Relaxed point defects in AlGeTe (R-3m)

Each is one defect in a periodic cell, named by the atoms that it adds and removes. Nearby atoms may have rearranged, and its site needn't be the most stable one. Unless it was free, the lattice is the bulk crystal's, which may come from another functional.

One interstitial Al atom (Al29Ge28Te28, charge +2, atomic moments summing to 0.6 μB), relaxed in r2SCAN+rVV10:
85
Lattice="-8.1106 -7.024 0 2.0277 -10.536 0 -4.0553 -2.3413 23.7836" pbc="T T T"
Ge -2.044 -10.555 1.135
Ge -8.088 -7.04 1.131
Ge 0.001 -7.008 1.134
Ge -4.048 -14.051 1.172
Ge -6.081 -10.541 1.153
Ge -4.054 -7.03 1.156
Ge -2.021 -3.517 1.161
Ge -0.014 -9.363 1.83
Ge -6.098 -12.874 1.957
Ge -2.033 -12.871 1.966
Ge -4.071 -9.361 1.952
Ge -2.045 -5.852 1.954
Ge -6.098 -5.85 1.955
Ge -0.016 -2.335 1.959
Al -0.022 -9.367 4.246
Al -2.104 -12.906 4.425
Al -6.127 -12.811 4.415
Al -8.072 -9.373 4.422
Al -4.124 -9.412 4.409
Al -6.035 -5.903 4.414
Al -2.045 -5.778 4.409
Te -6.125 -15.237 5.598
Te -0.029 -11.672 5.621
Te -2.039 -8.196 5.59
Te -8.145 -11.689 5.738
Te -4.098 -11.717 5.73
Te -6.089 -8.201 5.743
Te -4.079 -4.682 5.74
Al -0.025 -9.322 7.456
Te -2.019 -12.869 9.346
Te -6.092 -12.892 9.352
Te -8.113 -9.352 9.356
Te -4.046 -9.37 9.372
Te -6.088 -5.851 9.371
Te -2.022 -5.863 9.359
Te -8.1 -16.39 10.229
Al -8.118 -11.705 10.664
Al -4.06 -11.719 10.661
Al -6.091 -8.194 10.672
Al -4.058 -4.676 10.668
Al -5.843 -15.069 10.842
Al -2.265 -8.054 10.832
Al -2.034 -1.453 10.827
Al -8.124 -11.712 13.225
Al -4.062 -11.745 13.223
Al -6.068 -8.208 13.23
Al -10.153 -8.311 13.345
Al -2.106 -8.149 13.348
Al -4.054 -4.692 13.263
Al -5.992 -15.18 13.359
Te -8.11 -14.048 14.502
Te -6.092 -10.554 14.479
Te -2.051 -10.544 14.483
Te -8.121 -7.049 14.483
Te -3.99 -14.01 14.62
Te -10.136 -10.629 14.611
Te -4.136 -7.004 14.604
Te -6.067 -15.222 17.983
Te -8.082 -11.711 17.982
Te -4.036 -11.703 17.999
Te -10.122 -8.195 17.987
Te -6.076 -8.204 17.991
Te -2.016 -8.2 17.978
Te -4.04 -4.677 18.006
Al -8.106 -14.054 19.222
Al -4.053 -14.046 19.239
Al -10.113 -10.54 19.228
Al -6.072 -10.539 19.243
Al -2.013 -10.534 19.241
Al -8.103 -7.023 19.237
Al -4.05 -7.026 19.226
Ge -10.121 -17.568 21.703
Ge -8.107 -14.068 21.681
Ge -4.045 -14.058 21.698
Ge -10.113 -10.549 21.685
Ge -6.071 -10.546 21.699
Ge -8.097 -7.034 21.697
Ge -4.045 -7.025 21.684
Ge -8.111 -16.391 22.497
Ge -10.143 -12.879 22.477
Ge -6.102 -12.886 22.471
Ge -2.021 -12.886 22.468
Ge -8.113 -9.365 22.488
Ge -4.059 -9.354 22.471
Ge -6.089 -5.852 22.489

One interstitial Al atom (Al29Ge28Te28, charge -2, atomic moments summing to 0.4 μB), loosely relaxed in r2SCAN+rVV10:
85
Lattice="-8.1106 -7.024 0 2.0277 -10.536 0 -4.0553 -2.3413 23.7836" pbc="T T T"
Ge -2.113 -10.594 1.11
Ge -6.081 -10.462 1.104
Ge -3.947 -7.041 1.104
Ge -2.008 -3.526 1.221
Ge -4.042 -14.089 1.253
Ge -8.102 -6.998 1.264
Ge 0.049 -7.042 1.284
Ge -2.036 -12.892 2.028
Ge -4.069 -9.345 1.979
Ge -2.002 -5.859 2.046
Ge -0.01 -2.321 2.026
Ge -6.059 -12.712 2.129
Ge -0.16 -9.462 2.109
Ge -5.947 -5.933 2.129
Al -6.188 -15.201 3.074
Al -2.085 -12.832 4.499
Al -4.128 -9.352 4.451
Al -8.161 -9.345 4.495
Al -2.116 -5.846 4.511
Al -6.262 -13.105 4.642
Al -6.388 -5.738 4.617
Al 0.148 -9.144 4.661
Te -4.164 -11.693 5.702
Te -0.05 -11.643 5.734
Te -4.176 -4.649 5.734
Te -8.224 -11.68 5.785
Te -6.15 -8.166 5.751
Te -2.12 -8.182 5.762
Te -6.109 -15.166 6.474
Te -2.042 -12.865 9.335
Te -4.063 -9.351 9.34
Te -6.098 -12.824 9.391
Te -0.022 -9.368 9.385
Te -8.119 -9.334 9.356
Te -6.062 -5.851 9.385
Te -2.019 -5.831 9.356
Al -6.09 -15.197 10.609
Al -4.056 -11.677 10.643
Al -0.034 -11.713 10.642
Al -6.084 -8.192 10.648
Al -2.058 -8.175 10.634
Al -4.045 -4.658 10.643
Al -8.134 -11.658 10.655
Al -6.081 -15.229 13.149
Al -8.122 -11.708 13.195
Al -4.054 -11.714 13.181
Al -10.157 -8.223 13.182
Al -6.073 -8.216 13.184
Al -2.044 -8.209 13.173
Al -4.046 -4.685 13.183
Te -8.121 -14.069 14.442
Te -8.123 -7.033 14.434
Te -4.069 -14.064 14.452
Te -6.091 -10.552 14.478
Te -10.148 -10.546 14.501
Te -2.038 -10.542 14.469
Te -4.065 -7.03 14.469
Te -3.963 -11.749 17.941
Te -10.07 -8.178 17.934
Te -6.011 -15.231 17.991
Te -8.043 -11.737 17.992
Te -6.037 -8.214 17.967
Te -1.993 -8.228 17.952
Te -3.987 -4.71 17.991
Al -8.086 -14.09 19.236
Al -5.984 -10.567 19.222
Al -1.973 -10.558 19.247
Al -10.077 -10.508 19.222
Al -3.986 -14.061 19.273
Al -4.012 -7.06 19.258
Al -8.062 -7.04 19.26
Ge -10.093 -17.582 21.704
Ge -8.1 -14.101 21.68
Ge -3.985 -14.067 21.73
Ge -5.985 -10.57 21.665
Ge -10.095 -10.506 21.661
Ge -4.02 -7.058 21.709
Ge -8.067 -7.042 21.714
Ge -10.125 -12.843 22.441
Ge -6.084 -12.907 22.452
Ge -8.032 -9.398 22.45
Ge -6.056 -5.865 22.542
Ge -8.097 -16.418 22.563
Ge -1.99 -12.865 22.569
Ge -4.003 -9.384 22.574

One interstitial Ge atom (Al28Ge29Te28, charge -2), loosely relaxed in r2SCAN+rVV10:
85
Lattice="-8.1106 -7.024 0 2.0277 -10.536 0 -4.0553 -2.3413 23.7836" pbc="T T T"
Ge -4.057 -14.044 1.148
Ge -2.052 -10.497 1.093
Ge -8.145 -7.028 1.095
Ge 0.009 -7.023 1.091
Ge -6.101 -10.519 1.163
Ge -4.068 -6.995 1.164
Ge -2.049 -3.517 1.164
Ge -6.103 -12.866 1.936
Ge -2.06 -12.803 1.919
Ge -0.034 -9.347 1.925
Ge -6.164 -5.857 1.937
Ge -4.09 -9.329 1.964
Ge -2.003 -5.867 1.953
Ge -0.046 -2.317 1.963
Al -6.109 -12.85 4.398
Al -2.072 -12.836 4.372
Al -8.152 -9.361 4.436
Al -0.075 -9.361 4.398
Al -4.105 -9.324 4.438
Al -6.175 -5.843 4.396
Al -2.159 -5.789 4.411
Ge -4.207 -4.615 4.965
Te -8.149 -11.719 5.633
Te -6.176 -15.197 5.656
Te -4.098 -11.671 5.665
Te -0.05 -11.688 5.668
Te -6.154 -8.165 5.691
Te -2.076 -8.166 5.651
Te -3.352 -4.951 7.355
Te -8.122 -9.442 9.406
Te 0.022 -9.398 9.391
Te -4.044 -9.337 9.43
Te -5.986 -12.878 9.485
Te -2.044 -12.803 9.474
Te -6.123 -5.907 9.461
Te -1.833 -5.946 10.026
Al -4.087 -4.661 10.609
Al -6.104 -15.248 10.73
Al 0.017 -11.715 10.711
Al -6.129 -8.255 10.711
Al -4.023 -11.629 10.805
Al -1.982 -8.427 10.837
Al -7.861 -11.634 10.879
Al -4.093 -4.664 13.141
Al -6.108 -15.236 13.262
Al -6.097 -8.269 13.26
Al -2.002 -8.329 13.345
Al -10.14 -8.203 13.258
Al -7.985 -11.667 13.383
Al -4.068 -11.666 13.352
Te -4.059 -7.016 14.428
Te -4.08 -14.069 14.521
Te -10.157 -10.573 14.469
Te -8.114 -7.044 14.534
Te -8.122 -14.065 14.558
Te -1.999 -10.622 14.678
Te -6.034 -10.491 14.743
Te -6.093 -15.219 17.938
Te -2.031 -8.183 17.945
Te -4.042 -4.669 17.948
Te -8.103 -11.706 17.962
Te -4.049 -11.709 17.983
Te -10.107 -8.203 17.952
Te -6.065 -8.154 17.951
Al -4.07 -14.062 19.213
Al -8.118 -14.048 19.223
Al -10.135 -10.534 19.23
Al -6.086 -10.499 19.207
Al -2.004 -10.53 19.204
Al -8.106 -7.01 19.231
Al -4.048 -7 19.232
Ge -10.117 -17.567 21.64
Ge -6.09 -10.505 21.644
Ge -4.075 -14.061 21.65
Ge -8.118 -14.045 21.669
Ge -10.135 -10.537 21.674
Ge -8.106 -7.02 21.676
Ge -4.053 -7.015 21.677
Ge -2.066 -12.879 22.44
Ge -6.108 -12.837 22.438
Ge -4.05 -9.365 22.439
Ge -8.123 -16.379 22.485
Ge -10.157 -12.862 22.496
Ge -8.134 -9.346 22.498
Ge -6.102 -5.843 22.502

One interstitial Ge atom (Al28Ge29Te28, charge -4), relaxed in r2SCAN+rVV10:
85
Lattice="-8.1106 -7.024 0 2.0277 -10.536 0 -4.0553 -2.3413 23.7836" pbc="T T T"
Ge -6.124 -10.485 1.145
Ge -2.074 -3.449 1.119
Ge -4.093 -13.982 1.196
Ge -2.064 -10.521 1.214
Ge -8.148 -7.006 1.208
Ge -4.099 -6.978 1.185
Ge -0.052 -7.018 1.254
Ge -6.15 -12.811 1.986
Ge -4.116 -9.32 1.979
Ge -6.143 -5.786 1.986
Ge -2.095 -5.769 1.983
Ge -0.059 -2.323 2.013
Ge -2.062 -12.839 2.058
Ge -0.057 -9.375 2.095
Al -6.061 -12.721 4.438
Al -4.257 -9.314 4.434
Al -6.128 -5.768 4.444
Al -0.693 -2.31 4.421
Al -1.425 -12.813 4.476
Al -2.079 -5.713 4.451
Al -0.081 -9.33 4.611
Te -6.387 -8.162 5.535
Te -3.952 -11.656 5.559
Te -2.222 -8.072 5.611
Te -6.116 -15.071 5.659
Te -8.145 -11.634 5.691
Te -4.095 -4.583 5.713
Te -0.133 -11.273 6.404
Ge -0.423 -8.928 8.22
Te -1.621 -6.091 9.091
Te -5.62 -6.011 9.171
Te -5.815 -13.235 9.257
Te -1.783 -12.949 9.34
Te -7.986 -9.635 9.31
Te -4.116 -9.661 9.516
Al -1.87 -8.51 10.309
Al -3.58 -4.89 10.54
Te -7.245 -16.519 10.572
Al -7.838 -12.041 10.569
Al -6.096 -8.233 10.551
Al -3.93 -12.083 10.671
Al -1.781 -1.528 10.781
Al -4.728 -14.957 11.095
Al -2.066 -8.218 12.863
Al -4.385 -4.61 12.963
Al -8.292 -11.813 13.101
Al -6.242 -8.186 13.082
Al -4.217 -11.959 13.213
Al -6.042 -15.05 13.308
Al -10.152 -8.385 13.28
Te -2.143 -10.55 14.229
Te -4.14 -7.045 14.199
Te -6.247 -10.563 14.337
Te -8.295 -14.121 14.448
Te -8.185 -7.008 14.481
Te -2.226 -3.687 14.501
Te -4.068 -14.019 14.866
Te -10.208 -8.177 17.94
Te -6.13 -15.198 17.962
Te -8.142 -11.678 17.972
Te -4.101 -11.658 17.966
Te -6.124 -8.174 17.954
Te -2.068 -8.17 17.958
Te -4.086 -4.686 18.018
Al -8.153 -14.024 19.236
Al -4.107 -14.01 19.227
Al -10.177 -10.503 19.246
Al -2.082 -10.5 19.248
Al -8.18 -7.012 19.211
Al -6.128 -10.499 19.251
Al -4.102 -7.035 19.262
Ge -10.176 -17.533 21.706
Ge -8.134 -14.021 21.685
Ge -4.093 -14.015 21.681
Ge -10.182 -10.505 21.698
Ge -6.122 -10.513 21.704
Ge -8.16 -7.005 21.663
Ge -4.089 -7.031 21.708
Ge -8.159 -16.347 22.523
Ge -10.187 -12.848 22.489
Ge -6.131 -12.84 22.538
Ge -2.09 -12.837 22.537
Ge -8.167 -9.325 22.517
Ge -6.142 -5.826 22.467
Ge -4.114 -9.355 22.568

One interstitial Ge atom (Al28Ge29Te28, charge +1, atomic moments summing to 0.4 μB), relaxed in r2SCAN+rVV10:
85
Lattice="-8.1106 -7.024 0 2.0277 -10.536 0 -4.0553 -2.3413 23.7836" pbc="T T T"
Ge -4.057 -14.022 1.178
Ge -6.076 -10.515 1.183
Ge -2.019 -10.515 1.192
Ge -8.103 -7.006 1.154
Ge -4.05 -6.999 1.179
Ge 0.017 -6.999 1.173
Ge -2.02 -3.491 1.171
Ge -2.039 -12.858 1.992
Ge -6.094 -12.842 2
Ge -4.068 -9.331 1.984
Ge 0.004 -9.335 1.973
Ge -6.102 -5.82 1.967
Ge -2.032 -5.824 1.967
Ge -0.011 -2.306 1.975
Al -8.19 -9.372 4.43
Al 0.09 -9.37 4.425
Al -4.056 -9.345 4.434
Al -6.113 -5.821 4.414
Al -1.985 -5.83 4.414
Al -6.087 -12.848 4.457
Al -2.047 -12.78 4.455
Te -6.066 -15.19 5.747
Te -8.118 -11.691 5.74
Te -4.079 -11.66 5.747
Te -6.119 -8.167 5.682
Te -1.995 -8.179 5.678
Te -4.053 -4.675 5.679
Te -0.019 -11.685 5.751
Ge -4.065 -6.993 7.556
Te -6.076 -12.859 9.299
Te -2.016 -12.878 9.324
Te -8.11 -9.351 9.322
Te -0.032 -9.357 9.297
Te -4.063 -9.319 9.418
Te -6.134 -5.829 9.419
Te -1.994 -5.836 9.401
Al -4.058 -11.757 10.615
Al 0.001 -11.691 10.615
Al -6.218 -15.161 10.66
Al -8.023 -11.664 10.661
Al -6.155 -8.186 10.683
Al -1.981 -8.181 10.683
Al -4.065 -4.655 10.652
Al -6.149 -15.193 13.208
Al -8.102 -11.704 13.216
Al -4.069 -11.663 13.176
Al -10.146 -8.172 13.168
Al -6.116 -8.181 13.222
Al -2.011 -8.179 13.229
Al -4.062 -4.669 13.187
Te -4.085 -14.023 14.414
Te -10.151 -10.512 14.441
Te -8.141 -14.014 14.538
Te -6.089 -10.518 14.49
Te -2.041 -10.533 14.464
Te -8.149 -6.999 14.478
Te -4.075 -7.006 14.451
Te -6.068 -15.18 17.987
Te -8.087 -11.666 17.995
Te -4.041 -11.666 17.989
Te -10.123 -8.16 17.989
Te -6.067 -8.154 18.002
Te -2.009 -8.152 17.993
Te -4.041 -4.643 17.988
Al -4.048 -14.007 19.245
Al -10.127 -10.5 19.249
Al -2.016 -10.495 19.247
Al -8.097 -14.006 19.253
Al -6.069 -10.497 19.26
Al -8.106 -6.982 19.252
Al -4.043 -6.981 19.253
Ge -10.115 -17.533 21.703
Ge -8.094 -14.017 21.711
Ge -4.042 -14.024 21.701
Ge -10.117 -10.515 21.707
Ge -6.064 -10.511 21.719
Ge -8.098 -7 21.708
Ge -4.041 -6.999 21.709
Ge -8.11 -16.349 22.512
Ge -10.143 -12.844 22.517
Ge -6.081 -12.845 22.52
Ge -2.028 -12.845 22.492
Ge -8.111 -9.331 22.514
Ge -4.048 -9.333 22.509
Ge -6.088 -5.818 22.505

One interstitial Ge atom (Al28Ge29Te28, charge -1, atomic moments summing to 0.5 μB), loosely relaxed in r2SCAN+rVV10:
85
Lattice="-8.1106 -7.024 0 2.0277 -10.536 0 -4.0553 -2.3413 23.7836" pbc="T T T"
Ge -4.069 -14.03 1.15
Ge -2.061 -10.458 1.058
Ge -8.175 -7.027 1.076
Ge -0.022 -7 1.149
Ge -6.109 -10.512 1.164
Ge -4.089 -6.989 1.17
Ge -2.056 -3.494 1.166
Ge -6.111 -12.852 1.945
Ge -2.065 -12.755 1.861
Ge -0.047 -9.34 1.932
Ge -6.195 -5.859 1.894
Ge -4.097 -9.324 1.96
Ge -2.061 -5.826 2.003
Ge -0.049 -2.306 1.969
Al -2.027 -12.749 4.292
Al -6.214 -5.912 4.339
Al -6.059 -12.874 4.399
Al -8.126 -9.353 4.44
Al -0.042 -9.367 4.403
Al -4.082 -9.347 4.432
Al -2.114 -5.79 4.503
Ge -4.283 -4.555 4.791
Te -6.139 -15.215 5.664
Te -8.074 -11.712 5.655
Te -4.057 -11.692 5.672
Te -0.032 -11.693 5.682
Te -6.113 -8.173 5.705
Te -2.056 -8.193 5.676
Te -3.381 -4.839 7.124
Te -8.074 -16.441 9.408
Te -8.089 -9.441 9.4
Te -4.019 -9.393 9.433
Te -6.025 -12.908 9.45
Te -2.026 -12.879 9.515
Te -6.062 -5.912 9.48
Te -1.888 -5.945 9.859
Al -6.074 -15.26 10.723
Al -6.088 -8.272 10.715
Al -1.978 -1.205 10.713
Al -7.931 -11.677 10.839
Al -4.06 -11.697 10.779
Al -1.98 -8.388 10.819
Al -4.069 -4.699 10.771
Al -6.078 -15.253 13.262
Al -4.051 -11.71 13.33
Al -6.076 -8.264 13.266
Al -2.004 -8.319 13.333
Al -10.126 -8.227 13.26
Al -4.065 -4.695 13.286
Al -8.004 -11.698 13.356
Te -8.108 -14.088 14.542
Te -10.119 -10.569 14.526
Te -8.104 -7.06 14.53
Te -4.046 -7.061 14.504
Te -4.076 -14.077 14.565
Te -1.997 -10.626 14.639
Te -6.03 -10.525 14.681
Te -6.108 -15.215 17.951
Te -8.108 -11.695 17.976
Te -4.055 -11.699 17.992
Te -10.127 -8.184 17.986
Te -2.038 -8.181 17.958
Te -6.08 -8.147 17.955
Te -4.045 -4.663 17.972
Al -4.082 -14.057 19.211
Al -8.129 -14.039 19.231
Al -10.137 -10.522 19.243
Al -6.09 -10.486 19.206
Al -2.028 -10.515 19.233
Al -8.113 -7.002 19.243
Al -4.057 -7.002 19.237
Ge -4.09 -14.056 21.648
Ge -6.097 -10.48 21.642
Ge -10.144 -17.548 21.675
Ge -8.127 -14.034 21.677
Ge -10.144 -10.528 21.688
Ge -8.117 -7.01 21.69
Ge -4.061 -7.009 21.686
Ge -2.084 -12.874 22.43
Ge -6.116 -12.812 22.414
Ge -8.134 -16.367 22.491
Ge -10.166 -12.854 22.5
Ge -8.14 -9.336 22.502
Ge -4.078 -9.343 22.482
Ge -6.108 -5.836 22.502

One interstitial Ge atom (Al28Ge29Te28, charge -3, atomic moments summing to 0.3 μB), relaxed in r2SCAN+rVV10:
85
Lattice="-8.1106 -7.024 0 2.0277 -10.536 0 -4.0553 -2.3413 23.7836" pbc="T T T"
Ge -2.039 -3.423 1.141
Ge -4.048 -13.958 1.232
Ge -6.092 -10.456 1.178
Ge -2.033 -10.49 1.231
Ge -8.119 -6.985 1.232
Ge -4.061 -6.953 1.201
Ge -0.014 -6.984 1.266
Ge -6.113 -12.782 2.002
Ge -4.084 -9.287 2.008
Ge -6.108 -5.767 1.998
Ge -2.059 -5.742 1.998
Ge -0.032 -2.298 2.044
Ge -2.019 -12.802 2.085
Ge -0.029 -9.338 2.101
Al -1.433 -12.752 4.522
Al -6.054 -12.685 4.45
Al -4.225 -9.287 4.465
Al -6.095 -5.754 4.453
Al -2.059 -5.695 4.464
Al -0.649 -2.265 4.465
Al -0.063 -9.283 4.61
Te -6.078 -15.04 5.64
Te -3.938 -11.637 5.578
Te -6.365 -8.139 5.566
Te -8.139 -11.617 5.724
Te -2.194 -8.034 5.651
Te -4.069 -4.556 5.727
Te -0.133 -11.193 6.442
Ge -0.439 -8.874 8.263
Te -5.915 -6.011 9.094
Te -6.161 -13.18 9.194
Te -1.996 -12.873 9.245
Te -8.184 -9.6 9.219
Te -4.373 -9.652 9.3
Te -2.068 -5.95 9.385
Al -2.114 -8.578 10.146
Al -8.077 -11.92 10.545
Al -6.275 -8.256 10.496
Al -4.158 -12.044 10.557
Al -4.142 -4.661 10.571
Te -7.445 -16.62 10.671
Al -1.971 -1.605 10.743
Al -5.056 -14.921 10.883
Al -1.986 -8.45 12.705
Al -6.171 -8.315 13.042
Al -4.08 -11.976 13.115
Al -8.115 -11.847 13.097
Al -4.114 -4.746 13.137
Al -5.916 -15.332 13.241
Al -10.107 -8.519 13.257
Te -8.163 -14.269 14.206
Te -4.029 -7.222 14.154
Te -2.04 -10.667 14.255
Te -6.092 -10.662 14.356
Te -8.117 -7.181 14.477
Te -10.129 -10.826 14.563
Te -3.97 -14.144 14.695
Te -6.074 -15.18 17.975
Te -8.086 -11.67 18.005
Te -4.044 -11.654 17.982
Te -10.152 -8.165 17.972
Te -6.068 -8.161 17.978
Te -2.007 -8.153 17.972
Te -4.04 -4.668 18.033
Al -8.122 -6.993 19.233
Al -8.099 -14.014 19.266
Al -4.057 -13.996 19.255
Al -10.129 -10.492 19.272
Al -6.069 -10.488 19.271
Al -2.028 -10.482 19.27
Al -4.044 -7.018 19.277
Ge -10.127 -17.512 21.733
Ge -8.093 -14 21.717
Ge -4.053 -13.997 21.707
Ge -10.136 -10.481 21.724
Ge -6.072 -10.49 21.725
Ge -8.116 -6.98 21.688
Ge -4.044 -7.006 21.728
Ge -10.147 -12.821 22.518
Ge -8.119 -9.302 22.535
Ge -6.099 -5.806 22.489
Ge -8.113 -16.323 22.555
Ge -6.089 -12.816 22.556
Ge -2.05 -12.818 22.559
Ge -4.067 -9.33 22.584

One interstitial Te atom (Al28Ge28Te29, charge +2), relaxed in r2SCAN+rVV10:
85
Lattice="-8.1106 -7.024 0 2.0277 -10.536 0 -4.0553 -2.3413 23.7836" pbc="T T T"
Ge -3.168 -13.676 0.59
Ge -5.97 -10.486 1.219
Ge -1.923 -10.348 1.18
Ge -8.222 -7.098 1.207
Ge -4.069 -6.996 1.214
Ge -0.137 -7.004 1.216
Ge -1.788 -3.551 1.185
Ge -1.552 -12.643 2.042
Ge -7.993 -9.375 2.125
Ge -4.001 -9.347 2.109
Ge 0.036 -9.267 2.131
Ge -2.12 -5.821 2.113
Ge -6.614 -12.602 2.333
Ge -6.202 -6.389 2.32
Te -4.572 -14.268 2.61
Al -2.226 -12.982 4.42
Al -8.176 -9.405 4.617
Al -4.128 -9.368 4.593
Al -0.081 -9.383 4.596
Al -2.111 -5.869 4.59
Al -6.322 -12.802 4.81
Al -6.203 -6.058 4.794
Te -0.152 -11.762 5.729
Te -4.119 -11.723 5.808
Te -2.108 -8.205 5.835
Te -4.17 -4.715 5.802
Te -6.211 -15.256 5.919
Te -8.348 -11.67 6.017
Te -6.166 -8.369 6.022
Te -6.1 -12.881 9.369
Te -2.038 -12.884 9.353
Te -8.132 -9.365 9.404
Te -4.062 -9.378 9.389
Te -0.016 -9.377 9.368
Te -6.097 -5.862 9.377
Te -2.05 -5.863 9.389
Al -6.109 -15.224 10.645
Al -4.068 -11.724 10.647
Al -8.134 -11.716 10.656
Al -0.038 -11.707 10.658
Al -6.097 -8.199 10.66
Al -2.04 -8.205 10.66
Al -4.082 -4.676 10.651
Al -6.092 -15.234 13.196
Al -8.12 -11.732 13.201
Al -4.056 -11.724 13.197
Al -10.159 -8.207 13.204
Al -6.083 -8.205 13.205
Al -2.03 -8.221 13.207
Al -4.068 -4.696 13.199
Te -8.125 -14.068 14.482
Te -4.074 -14.061 14.474
Te -10.154 -10.551 14.47
Te -6.097 -10.553 14.463
Te -2.048 -10.554 14.493
Te -8.13 -7.041 14.469
Te -4.059 -7.034 14.476
Te -5.981 -8.189 17.91
Te -6.017 -15.194 17.967
Te -8.054 -11.655 17.96
Te -4 -11.69 17.997
Te -10.096 -8.179 18.018
Te -1.952 -8.188 17.995
Te -3.998 -4.659 17.991
Al -8.045 -13.993 19.184
Al -4.007 -14.033 19.235
Al -10.089 -10.526 19.249
Al -6.034 -10.492 19.22
Al -8.004 -7.026 19.151
Al -3.994 -7.01 19.211
Al -1.994 -10.518 19.26
Ge -7.951 -7.067 21.611
Ge -10.161 -17.585 21.739
Ge -3.998 -14.043 21.704
Ge -8.025 -13.937 21.652
Ge -10.082 -10.547 21.721
Ge -6.039 -10.489 21.692
Ge -3.981 -7.018 21.68
Ge -8.056 -16.381 22.17
Ge -10.098 -12.881 22.545
Ge -1.99 -12.892 22.547
Ge -6.004 -12.812 22.517
Ge -8.099 -9.346 22.536
Ge -6.004 -5.836 22.519
Ge -4.05 -9.314 22.552

One interstitial Te atom (Al28Ge28Te29, charge -2), loosely relaxed in r2SCAN+rVV10:
85
Lattice="-8.1106 -7.024 0 2.0277 -10.536 0 -4.0553 -2.3413 23.7836" pbc="T T T"
Ge -4.017 -14.005 1.19
Ge -6.036 -10.492 1.178
Ge -1.981 -10.49 1.207
Ge -8.063 -6.981 1.204
Ge -4.015 -6.984 1.21
Ge 0.04 -6.98 1.193
Ge -1.982 -3.472 1.208
Ge -6.061 -12.817 1.997
Ge -2.009 -12.824 2.004
Ge -4.034 -9.314 2.021
Ge 0.031 -9.308 2.024
Ge -6.058 -5.795 2.018
Ge -2.002 -5.803 2.027
Ge 0.035 -2.292 2.005
Al -6.054 -12.818 4.45
Al -2.008 -12.83 4.455
Al -8.061 -9.328 4.458
Al -4.043 -9.302 4.483
Al 0.039 -9.312 4.488
Al -6.06 -5.802 4.473
Al -1.988 -5.813 4.49
Te -6.045 -15.139 5.723
Te -8.073 -11.653 5.739
Te -4.042 -11.65 5.716
Te 0.035 -11.683 5.684
Te -2.008 -8.156 5.741
Te -4.036 -4.631 5.716
Te -6.078 -8.132 5.751
Te -7.626 -16.543 8.751
Te -2.008 -12.597 8.986
Te -1.949 -5.772 8.972
Te -4.169 -9.256 9.107
Te -5.973 -12.813 9.38
Te -5.884 -5.733 9.374
Te -8.146 -9.4 9.593
Al -6.124 -15.258 10.424
Al -3.773 -4.339 10.353
Al -3.894 -11.488 10.504
Al -0.125 -11.456 10.482
Al -8.154 -11.884 10.563
Al -6.018 -8.121 10.575
Al -3.217 -7.241 10.864
Te -1.286 -8.858 11.601
Al -3.787 -5.198 12.758
Al -6.191 -15.435 12.972
Al -3.845 -11.887 13.04
Al -10.235 -8.471 13.022
Al -8.102 -12.056 13.115
Al -5.919 -8.361 13.123
Te -3.903 -14.407 13.964
Al -1.914 -8.532 14.028
Te -6.001 -10.801 14.236
Te -8.132 -7.275 14.231
Te -2.005 -3.814 14.323
Te -7.853 -14.188 14.743
Te -4.085 -7.217 14.72
Te -1.979 -11.053 14.79
Te -5.988 -15.221 18.002
Te -8.049 -11.682 17.984
Te -4.02 -11.695 18.013
Te -10.052 -8.175 18.015
Te -6.033 -8.185 17.988
Te -1.957 -8.18 18.031
Te -3.996 -4.642 17.981
Al -8.021 -14.023 19.247
Al -4.017 -6.987 19.238
Al -3.994 -14.029 19.274
Al -10.078 -10.518 19.259
Al -6.045 -10.511 19.271
Al -1.975 -10.535 19.255
Al -8.04 -7.008 19.285
Ge -10.084 -17.532 21.71
Ge -8.045 -14.016 21.706
Ge -3.992 -14.019 21.729
Ge -10.082 -10.504 21.716
Ge -6.034 -10.505 21.723
Ge -8.049 -6.994 21.733
Ge -4.003 -6.994 21.701
Ge -8.075 -16.347 22.526
Ge -10.097 -12.839 22.514
Ge -6.04 -12.834 22.541
Ge -1.988 -12.833 22.541
Ge -8.074 -9.323 22.546
Ge -4.019 -9.324 22.525
Ge -6.04 -5.812 22.545
